Relaxed structures from a DFT study of one Ni atom on free-standing monolayer 1T-ZrS2 with one S vacancy in the upper face

They can include metastable forms and reference structures, such as a clean host or a free molecule. Learned potentials proposed many of the starting structures, and made any amorphous part.

A slab (NiS31Zr16, net moment 2 μB), relaxed in r2SCAN+rVV10:
48
Lattice="14.7135 0 0 -7.3568 12.7423 0 0 0 17" pbc="T T F"
S 7.355 8.332 6.839
S 3.846 2.218 6.889
S 10.863 2.217 6.889
S -0.002 2.054 7.045
S -0.002 8.497 7.046
S 7.355 2.159 7.111
S -1.865 5.322 7.064
S 1.861 5.322 7.064
S 5.539 5.282 7.095
S 9.171 5.282 7.095
S -3.677 8.488 7.074
S 3.673 8.488 7.074
S -5.57 11.695 7.054
S -1.849 11.68 7.086
S 1.845 11.68 7.086
S 5.566 11.695 7.054
Zr 2.113 1.213 8.166
Zr 12.596 1.213 8.166
Zr 7.355 10.308 8.195
Zr -0.002 4.258 8.45
Zr 9.113 1.053 8.55
Zr -1.837 7.449 8.499
Zr 1.833 7.449 8.499
Zr 5.485 7.384 8.528
Zr 9.224 7.384 8.528
Zr -3.705 10.612 8.516
Zr -0.002 10.615 8.491
Zr 3.701 10.611 8.516
Zr 5.596 1.052 8.55
Zr 3.713 4.319 8.552
Zr 7.355 4.284 8.617
Zr 10.996 4.319 8.552
S 1.831 3.081 9.831
S 12.878 3.081 9.831
S 3.576 0.067 9.854
S 11.134 0.067 9.854
S -0.002 6.331 9.929
S -5.565 9.645 9.946
S -1.855 9.559 9.95
S 1.851 9.559 9.949
S 5.56 9.645 9.945
S 5.488 3.175 9.993
S 9.222 3.175 9.993
S -3.679 6.383 10.024
S 3.675 6.383 10.024
S -0.002 12.727 10.034
S 7.355 6.315 10.073
Ni 7.354 8.448 10.161

A slab (NiS31Zr16), relaxed in r2SCAN+rVV10:
48
Lattice="14.7135 0 0 -7.3568 12.7423 0 0 0 17" pbc="T T F"
Ni 5.469 9.479 6.817
S 10.868 2.2 7
S 7.352 8.383 7.031
S 3.841 2.224 7.053
S 0.012 2.046 7.195
S 7.349 2.147 7.23
S -1.86 5.319 7.172
S 1.861 5.312 7.209
S 5.532 5.326 7.24
S 9.157 5.3 7.21
S -3.689 8.507 7.211
S -0.01 8.494 7.182
S 3.62 8.459 7.16
S 5.58 11.646 7.162
S -1.846 11.692 7.224
S 1.835 11.68 7.199
S -5.607 11.708 7.288
Zr 12.597 1.193 8.274
Zr 2.12 1.236 8.357
Zr 7.37 10.327 8.509
Zr -0.007 4.26 8.595
Zr -1.847 7.436 8.619
Zr 1.85 7.453 8.637
Zr 0.002 10.603 8.619
Zr 9.115 1.043 8.672
Zr 5.595 1.058 8.696
Zr 3.715 4.343 8.706
Zr 7.358 4.257 8.722
Zr 10.992 4.325 8.652
Zr 5.502 7.411 8.71
Zr 9.199 7.393 8.666
Zr -3.674 10.615 8.664
Zr 3.687 10.62 8.658
S 12.862 3.059 9.937
S 3.607 0.059 10.02
S 11.142 0.069 9.981
S 1.829 3.105 10
S 5.513 3.188 10.128
S 9.22 3.175 10.107
S -0.004 6.337 10.055
S -3.679 6.371 10.135
S 7.364 6.368 10.134
S -1.844 9.551 10.089
S 1.844 9.555 10.087
S 5.558 9.618 10.135
S 9.177 9.555 10.074
S 3.661 6.392 10.184
S 0.012 12.719 10.16

A slab (NiS31Zr16, net moment 2 μB), relaxed in r2SCAN+rVV10:
48
Lattice="14.7135 0 0 -7.3568 12.7423 0 0 0 17" pbc="T T F"
S 0.028 2.148 6.944
S 3.814 2.205 6.946
S 10.809 2.245 6.948
S 7.348 8.242 6.947
S -5.484 11.696 6.944
S 3.68 8.422 7.036
S -0.015 8.489 7.041
S 1.775 11.722 7.036
S 7.34 2.158 7.149
S -1.882 5.295 7.052
S 1.867 5.31 7.067
S 5.538 5.281 7.149
S 9.148 5.283 7.128
S -3.714 8.469 7.052
S -1.827 11.707 7.067
S 5.587 11.723 7.098
Zr 12.702 1.297 8.127
Zr 7.472 10.354 8.126
Zr 2.047 1.185 8.172
Zr 3.528 10.534 8.387
Zr -0.013 4.259 8.489
Zr -1.854 7.427 8.458
Zr 1.818 7.417 8.47
Zr -3.677 10.606 8.489
Zr -0.026 10.612 8.472
Zr 5.588 1.059 8.568
Zr 9.197 1.07 8.605
Zr 7.345 4.244 8.648
Zr 3.708 4.314 8.57
Zr 10.98 4.308 8.567
Zr 5.523 7.433 8.605
Zr 9.22 7.359 8.568
Ni 5.617 11.74 9.325
S 3.556 0.037 9.843
S 1.808 3.064 9.844
S 11.131 0.063 9.858
S 12.915 3.101 9.872
S -0.009 6.366 9.921
S -1.851 9.556 9.921
S 1.846 9.562 9.942
S 5.618 9.612 9.857
S 9.141 9.639 9.871
S 5.491 3.172 10.032
S -3.626 6.404 10.008
S 3.633 6.376 10.008
S -0.022 12.704 10.008
S 9.227 3.191 10.056
S 7.375 6.4 10.056

A slab (NiS31Zr16, net moment 2 μB), relaxed in r2SCAN+rVV10:
48
Lattice="14.7135 0 0 -7.3568 12.7423 0 0 0 17" pbc="T T F"
S 3.809 2.201 6.933
S 10.901 2.201 6.934
S 7.355 8.343 6.934
Ni 14.711 0.001 7.026
S -0.003 2.151 7.012
S -5.497 11.668 7.012
S 5.492 11.668 7.012
S 7.355 2.148 7.128
S -1.856 5.323 7.111
S 1.851 5.323 7.11
S 5.536 5.299 7.127
S 9.174 5.299 7.128
S -3.677 8.478 7.111
S -0.002 8.496 7.095
S 3.672 8.478 7.111
S -1.824 11.687 7.111
S 1.819 11.687 7.111
Zr 2.092 1.21 8.271
Zr 12.617 1.21 8.272
Zr 7.355 10.325 8.271
Zr -0.002 4.242 8.521
Zr -1.836 7.438 8.548
Zr 1.83 7.438 8.548
Zr -3.687 10.623 8.522
Zr -0.002 10.613 8.548
Zr 3.683 10.623 8.521
Zr 5.584 1.053 8.576
Zr 9.125 1.053 8.577
Zr 7.354 4.248 8.633
Zr 3.702 4.313 8.576
Zr 11.007 4.313 8.577
Zr 5.472 7.38 8.576
Zr 9.236 7.379 8.577
S 3.602 0.044 9.909
S 11.106 0.044 9.91
S 1.837 3.102 9.909
S 12.872 3.102 9.909
S 5.589 9.6 9.909
S 9.12 9.6 9.91
S 5.502 3.179 10.017
S 9.207 3.179 10.018
S -0.002 6.333 9.985
S 7.354 6.387 10.018
S -1.876 9.578 9.985
S 1.871 9.578 9.985
S -3.677 6.375 10.067
S 3.673 6.374 10.066
S -0.002 12.739 10.067

A slab (NiS31Zr16), relaxed in r2SCAN+rVV10:
48
Lattice="14.7135 0 0 -7.3568 12.7423 0 0 0 17" pbc="T T F"
S 1.813 5.268 6.817
S -1.894 11.683 6.84
S -0.084 2.042 6.865
S 3.631 2.105 6.913
S 7.318 2.109 6.911
S 11.011 2.105 6.926
S -1.889 5.292 6.866
S 5.479 5.323 6.945
S 9.154 5.289 6.866
S -3.746 8.485 6.894
S -0.039 8.473 6.872
S 3.646 8.555 6.999
S -5.668 11.592 7.02
S 1.868 11.601 6.98
S 7.326 8.601 7.063
Zr 1.787 1.04 8.342
Zr 9.148 1.046 8.336
Zr -0.028 4.249 8.29
Zr 10.989 4.267 8.335
Zr 1.76 7.317 8.293
Zr 9.196 7.336 8.349
Zr -1.883 7.404 8.278
Zr -3.64 10.618 8.329
Zr -0.121 10.602 8.304
Zr 5.473 1.057 8.381
Zr 3.625 4.207 8.363
Zr 7.321 4.224 8.381
Zr 5.481 7.4 8.405
Zr 12.817 1.333 8.491
Zr 3.354 10.424 8.643
Zr 7.591 10.467 8.726
S 3.725 12.695 9.712
S 14.608 0.014 9.838
S 1.855 3.201 9.84
S 5.484 3.167 9.819
S 9.163 3.154 9.79
S -0.058 6.334 9.76
S 3.613 6.348 9.791
S 7.334 6.342 9.829
S 11.031 6.36 9.791
S -1.875 9.513 9.77
S 5.462 9.615 9.804
S -3.717 12.722 9.801
S -0.036 12.71 9.777
S 1.634 9.436 9.946
S -1.878 3.277 9.97
S -5.393 9.46 10.001
Ni 0.005 2.181 10.183

A slab (NiS31Zr16, net moment 2 μB), relaxed in r2SCAN+rVV10:
48
Lattice="14.7135 0 0 -7.3568 12.7423 0 0 0 17" pbc="T T F"
S 0.296 2.424 6.47
S 3.79 2.183 6.845
S -3.724 8.421 6.886
S -0.006 8.485 6.939
S -5.613 11.545 6.863
S -1.805 11.671 6.878
S -1.974 5.187 7.018
S 1.846 5.307 6.952
S 7.275 8.479 7.004
S 7.471 2.075 7.122
S 9.195 5.18 7.059
S 5.542 5.316 7.078
S 3.649 8.628 7.218
S 2.013 11.652 7.28
Ni 13.65 1.304 7.706
S 11.458 1.854 7.654
Zr 1.74 1.108 8.003
Zr -0.039 4.13 8.336
Zr -1.854 7.408 8.322
Zr -3.646 10.604 8.263
Zr 5.414 1.044 8.409
Zr 3.661 4.225 8.43
Zr 1.774 7.312 8.41
Zr 9.201 7.338 8.381
Zr -0.102 10.583 8.409
Zr 7.559 10.406 8.519
Zr 7.332 4.231 8.561
Zr 11.007 4.328 8.647
Zr 5.494 7.408 8.557
Zr 9.058 0.991 8.705
Zr 3.374 10.421 8.98
S 14.41 0.074 9.34
S 1.763 3.027 9.726
S -3.812 12.728 9.672
S -0.046 6.327 9.795
S -1.924 9.512 9.791
Zr 12.369 1.36 9.877
S 5.447 3.127 9.904
S 3.626 6.299 9.923
S -3.689 6.482 9.927
S -5.432 9.526 9.902
S 5.581 9.641 9.928
S 7.375 6.369 9.956
S -0.159 12.659 9.955
S 9.185 3.176 10.057
S 1.569 9.377 10.111
S -1.812 3.672 10.366
S 3.269 12.516 10.53

A slab (NiS31Zr16, net moment 2 μB), relaxed in r2SCAN+rVV10:
48
Lattice="14.7135 0 0 -7.3568 12.7423 0 0 0 17" pbc="T T F"
S 5.429 11.631 6.841
S 0.034 2.087 7.13
S 3.819 2.208 7.123
S 10.896 2.171 7.094
S 7.326 8.355 7.095
S -5.534 11.732 7.13
S -1.859 5.29 7.194
S 1.871 5.295 7.213
S 3.675 8.445 7.174
S -3.707 8.491 7.194
S -0.012 8.491 7.187
S -1.838 11.718 7.213
S 1.792 11.706 7.174
S 7.35 2.155 7.266
S 5.539 5.291 7.266
S 9.179 5.302 7.25
Zr 12.777 1.035 8.276
Zr 7.283 10.552 8.276
Zr 2.069 1.197 8.364
Zr 3.691 10.629 8.519
Zr -0.007 4.233 8.624
Zr -1.846 7.431 8.599
Zr 1.835 7.439 8.627
Zr -3.696 10.624 8.624
Zr 0.001 10.616 8.627
Zr 5.624 1.056 8.718
Zr 9.242 1.051 8.664
Zr 11.025 4.245 8.676
Zr 3.725 4.346 8.718
Zr 7.361 4.252 8.743
Zr 9.186 7.429 8.676
Zr 5.529 7.483 8.665
S 12.9 3.027 9.949
S 9.069 9.662 9.949
S 3.581 0.037 10.012
S 11.073 0.028 10.038
S 1.821 3.086 10.012
S 1.868 9.576 10.032
S 5.558 9.579 10.038
Ni 5.631 11.749 9.983
S 9.226 3.172 10.132
S -0.021 6.345 10.052
S -3.674 6.376 10.087
S 3.635 6.404 10.134
S 7.358 6.408 10.132
S -1.874 9.555 10.052
S 0.005 12.692 10.134
S 5.511 3.184 10.159

A slab (NiS31Zr16, net moment 2 μB), relaxed in r2SCAN+rVV10:
48
Lattice="14.7135 0 0 -7.3568 12.7423 0 0 0 17" pbc="T T F"
S -0.02 2.187 6.929
S -5.476 11.634 6.931
S 5.434 11.633 6.932
S 3.732 2.157 7.086
S 10.94 2.158 7.086
S -1.896 5.306 7.127
S 1.854 5.306 7.127
S 7.337 8.4 7.088
S -3.712 8.451 7.128
S -0.02 8.486 7.142
S 3.671 8.453 7.129
S -1.836 11.698 7.128
S 1.796 11.698 7.129
S 7.337 2.132 7.203
S 5.513 5.292 7.203
S 9.16 5.291 7.204
Zr 1.789 1.035 8.312
Zr 12.884 1.036 8.309
Zr 7.337 10.644 8.315
Zr -0.019 4.235 8.505
Zr -3.702 10.61 8.505
Zr 3.664 10.612 8.509
Zr 5.483 1.05 8.606
Zr 9.19 1.052 8.606
Zr 3.651 4.227 8.606
Zr 11.023 4.227 8.607
Zr -1.862 7.422 8.576
Zr 1.823 7.423 8.576
Zr 5.504 7.435 8.606
Zr 9.169 7.435 8.607
Zr -0.019 10.613 8.578
Zr 7.337 4.236 8.673
Ni 7.335 12.735 9.831
S 1.762 3.067 9.925
S 12.912 3.066 9.925
S 5.564 9.651 9.928
S 9.11 9.652 9.927
S -3.822 12.739 9.925
S 3.782 12.74 9.926
S -0.02 6.329 9.986
S 3.647 6.367 10.037
S 11.026 6.368 10.037
S -1.888 9.564 9.987
S 1.847 9.563 9.989
S -0.021 12.721 10.037
S 5.469 3.16 10.07
S 9.203 3.16 10.07
S 7.336 6.394 10.071
